Relaxed crystal structures

Li2Mn3Si3O10 (C2/c), relaxed in HSE06:
{"group": "C2/c", "cell": {"a": 15.898, "b": 4.856, "c": 10.488, "beta": 93.22}, "sites": [["Li", "8f", 0.0574, 0.1894, 0.9729], ["Mn", "4c", 0.25, 0.25, 0], ["Mn", "8f", 0.151, 0.2217, 0.7048], ["Si", "4e", 0, 0.2026, 0.25], ["Si", "8f", 0.1541, 0.3176, 0.3996], ["O", "8f", 0.04, 0.0217, 0.1395], ["O", "8f", 0.0699, 0.4255, 0.3132], ["O", "8f", 0.147, 0.4577, 0.5386], ["O", "8f", 0.1533, 0.0141, 0.8952], ["O", "8f", 0.2329, 0.4691, 0.336]]}

Li2MnO2 (I-42d), relaxed in HSE06:
{"group": "I-42d", "cell": {"a": 5.051, "c": 8.455}, "sites": [["Li", "8c", 0, 0, 0.3243], ["Mn", "4a", 0, 0, 0], ["O", "8d", 0.2299, 0.25, 0.125]]}
